Relaxed structures: Fm-3m CaS(100) on P-3m1 MgAl2C2(0001)

3 cells of CaS(100) on 5 of MgAl2C2(0001), with [001] along [1-100]; the film is strained by +2.6% and −1.3% in the plane and +0.1% along its normal. The learned potential PET-MAD placed the film on the substrate, for up to three pairs of terminations. DFT then relaxed up to 6 Å on each side of the interface, with the rest of the substrate held and the rest of the film rigid, and the same atoms of each slab alone.

The interface (40 Al, 40 C, 21 Ca, 20 Mg and 21 S atoms), relaxed in r2SCAN+rVV10:
142
Lattice="0 5.8304 0 -8.4155 -2.9152 0 0 0 56" pbc="T T F"
Al -6.733 -1.94 7.468
Al -5.05 0.975 7.468
Al -1.684 0.975 7.468
Al -3.367 3.89 7.468
Al -0.001 3.89 7.468
C -5.05 -0.969 7.899
C -6.733 1.946 7.899
C -3.367 1.946 7.899
C 0 1.946 7.899
C -1.683 4.861 7.899
Mg -8.415 -2.911 9.485
Mg -6.731 0.004 9.485
Mg -3.365 0.004 9.485
Mg -5.048 2.919 9.485
Mg -1.682 2.919 9.485
C -6.732 -1.942 11.041
C -5.049 0.973 11.041
C -1.682 0.973 11.041
C -3.365 3.888 11.041
C 0.001 3.888 11.041
Al -5.05 -0.971 11.502
Al -6.733 1.945 11.502
Al -3.367 1.944 11.502
Al -0.001 1.944 11.502
Al -1.684 4.86 11.502
Al -6.732 -1.944 13.234
Al -5.049 0.972 13.234
Al -1.683 0.972 13.234
Al -3.366 3.887 13.234
Al 0 3.887 13.234
C -5.049 -0.972 13.698
C -6.732 1.944 13.698
C -3.366 1.944 13.698
C 0 1.944 13.698
C -1.683 4.859 13.698
Mg -6.732 0 15.252
Mg -3.366 0 15.252
Mg 0 0 15.252
Mg -5.049 2.915 15.252
Mg -1.683 2.915 15.252
C -6.732 -1.944 16.805
C -5.049 0.972 16.805
C -1.683 0.972 16.805
C -3.366 3.887 16.805
C 0 3.887 16.805
Al -5.049 -0.972 17.27
Al -6.732 1.944 17.27
Al -3.366 1.944 17.27
Al 0 1.944 17.27
Al -1.683 4.859 17.27
Al -6.732 -1.944 18.994
Al -5.049 0.972 18.994
Al -1.683 0.972 18.994
Al -3.366 3.887 18.994
Al 0 3.887 18.994
C -5.049 -0.972 19.458
C -6.732 1.944 19.458
C -3.366 1.944 19.458
C 0 1.944 19.458
C -1.683 4.859 19.458
Mg -6.732 0 21.012
Mg -3.366 0 21.012
Mg 0 0 21.012
Mg -5.049 2.915 21.012
Mg -1.683 2.915 21.012
C -6.732 -1.944 22.566
C -5.049 0.972 22.566
C -1.683 0.972 22.566
C -3.366 3.887 22.566
C 0 3.887 22.566
Al -5.049 -0.972 23.03
Al -6.732 1.944 23.03
Al -3.366 1.944 23.03
Al 0 1.944 23.03
Al -1.683 4.859 23.03
Al -6.75 -1.935 24.771
Al -5.052 0.949 24.755
Al -1.666 0.981 24.771
Al -3.363 3.865 24.755
Al 0 3.919 24.774
C -5.052 -0.992 25.183
C -6.731 1.949 25.229
C -3.363 1.924 25.184
C -1.684 4.865 25.231
C 0 1.972 25.285
Mg -3.32 -0.045 26.691
Mg -5.094 2.87 26.688
Mg -6.777 0.044 26.811
Mg -1.638 2.962 26.816
Mg -0.001 0.077 26.98
C -5.051 0.962 28.121
C -3.363 3.877 28.128
C -6.705 -1.925 28.493
C -1.709 0.992 28.509
Al -4.997 -0.957 28.554
Al -3.42 1.958 28.559
C -8.413 1.035 28.801
Al -6.596 1.938 28.949
Al -1.817 4.852 28.962
Al -8.411 -0.975 29.121
Ca -8.398 1.498 31.535
S -5.629 1.602 31.517
S -2.748 4.516 31.517
S -8.396 -1.352 31.597
Ca -5.634 -1.401 31.566
Ca -2.741 1.514 31.562
Ca -8.396 -1.337 34.403
S -5.584 -1.331 34.364
S -8.396 1.575 34.387
Ca -5.603 1.584 34.368
S -2.792 1.584 34.363
Ca -2.772 4.499 34.369
S -8.396 -1.334 37.205
Ca -5.59 -1.334 37.205
Ca -8.396 1.581 37.205
S -5.59 1.581 37.205
Ca -2.785 1.581 37.205
S -2.785 4.496 37.205
Ca -8.396 -1.334 40.048
S -5.59 -1.334 40.048
S -8.396 1.581 40.048
Ca -5.59 1.581 40.048
S -2.785 1.581 40.048
Ca -2.785 4.496 40.048
S -8.396 -1.334 42.892
Ca -5.59 -1.334 42.892
Ca -8.396 1.581 42.892
S -5.59 1.581 42.892
Ca -2.785 1.581 42.892
S -2.785 4.496 42.892
Ca -8.393 -1.333 45.744
S -5.589 -1.334 45.709
S -8.394 1.582 45.709
Ca -5.588 1.583 45.744
S -2.784 1.581 45.709
Ca -2.783 4.498 45.744
Ca -5.587 -1.335 48.495
Ca -8.392 1.58 48.495
Ca -2.781 1.58 48.495
S -8.392 -1.334 48.579
S -5.587 1.582 48.579
S -2.781 4.497 48.579

The strained slab of Fm-3m CaS(100) alone (21 Ca and 21 S atoms), relaxed in r2SCAN+rVV10:
42
Lattice="0 5.8304 0 -8.4155 -2.9152 0 0 0 30.24" pbc="T T F"
S -8.393 -1.323 6.588
S -5.588 1.592 6.588
S -2.782 4.507 6.588
Ca -5.588 -1.324 6.683
Ca -8.393 1.591 6.683
Ca -2.782 1.591 6.683
Ca -8.393 -1.323 9.431
Ca -5.588 1.592 9.431
Ca -2.783 4.507 9.431
S -5.588 -1.323 9.454
S -8.393 1.592 9.454
S -2.783 1.592 9.454
S -8.394 -1.323 12.277
Ca -5.589 -1.323 12.277
Ca -8.394 1.593 12.277
S -5.589 1.592 12.277
Ca -2.784 1.593 12.277
S -2.784 4.508 12.277
Ca -8.394 -1.323 15.12
S -5.589 -1.323 15.12
S -8.394 1.593 15.12
Ca -5.589 1.592 15.12
S -2.784 1.593 15.12
Ca -2.784 4.508 15.12
S -8.394 -1.323 17.963
Ca -5.589 -1.323 17.963
Ca -8.394 1.593 17.963
S -5.589 1.592 17.963
Ca -2.784 1.593 17.963
S -2.784 4.508 17.963
Ca -8.392 -1.321 20.816
S -5.588 -1.322 20.781
S -8.393 1.593 20.781
Ca -5.587 1.594 20.816
S -2.783 1.593 20.781
Ca -2.781 4.509 20.816
Ca -5.585 -1.324 23.567
Ca -8.39 1.592 23.567
Ca -2.78 1.592 23.567
S -8.39 -1.322 23.65
S -5.585 1.593 23.65
S -2.78 4.508 23.65
